Relaxed crystal structures

Ba6Mg7 (R-3m), relaxed in r2SCAN:
{"group": "R-3m", "cell": {"a": 6.805, "c": 37.884}, "sites": [["Ba", "6c", 0, 0, 0.1729], ["Ba", "6c", 0, 0, 0.345], ["Ba", "6c", 0, 0, 0.447], ["Mg", "3a", 0, 0, 0], ["Mg", "18h", 0.1575, 0.8425, 0.9295]]}

La4Au (I4/m), relaxed in r2SCAN:
{"group": "I4/m", "cell": {"a": 9.391, "c": 3.856}, "sites": [["La", "8h", 0.2356, 0.4246, 0], ["Au", "2a", 0, 0, 0]]}

La4Au (I4/m), relaxed in PBEsol:
{"group": "I4/m", "cell": {"a": 9.063, "c": 3.757}, "sites": [["La", "8h", 0.2284, 0.4197, 0], ["Au", "2a", 0, 0, 0]]}

La4Au (C2/m), relaxed in PBEsol:
{"group": "C2/m", "cell": {"a": 12.382, "b": 3.69, "c": 13.611, "beta": 85.76}, "sites": [["La", "4i", 0.5807, 0, 0.3114], ["La", "4i", 0.894, 0, 0.1507], ["La", "4i", 0.868, 0, 0.4645], ["La", "4i", 0.1594, 0, 0.0871], ["Au", "4i", 0.2838, 0, 0.3058]]}

Co8Al (I4/mmm), relaxed in r2SCAN:
{"group": "I4/mmm", "cell": {"a": 7.51, "c": 3.533}, "sites": [["Co", "8h", 0.3287, 0.3287, 0], ["Co", "8i", 0.3388, 0, 0], ["Al", "2a", 0, 0, 0]]}

Mg2Pd2Si (Immm), relaxed in r2SCAN:
{"group": "Immm", "cell": {"a": 7.992, "b": 5.398, "c": 3.932}, "sites": [["Mg", "4f", 0.1925, 0.5, 0], ["Pd", "4h", 0, 0.2506, 0.5], ["Si", "2a", 0, 0, 0]]}
